Relaxed point defects in EuOs2P2 (I4/mmm)

Each is one defect in a periodic cell, named by the atoms that it adds and removes. Nearby atoms may have rearranged, and its site needn't be the most stable one. Unless it was free, the lattice is the bulk crystal's, which may come from another functional.

One interstitial He atom (Eu3HeOs6P6, net moment 20.6 μB), relaxed in r2SCAN with the lattice free:
16
Lattice="-4.028 4.0826 0 2.014 -2.0413 5.6253 -4.0353 16.323 0" pbc="T T T"
Eu -4.054 4.341 0.037
Eu -4.03 8.163 0.037
Eu -4.007 11.984 0.037
He -4.034 14.283 0.036
P -1.987 2.042 1.718
P -2.016 6.121 1.697
P -6.074 14.283 1.718
Os -2.005 4.085 2.821
Os -2.028 8.157 2.821
Os -6.048 16.324 2.822
Os 0.008 2.044 2.882
Os -4.041 10.199 2.882
Os -4.034 14.283 2.871
P 0.023 -0.002 3.98
P -0.002 4.08 4.007
P -4.056 12.245 3.98
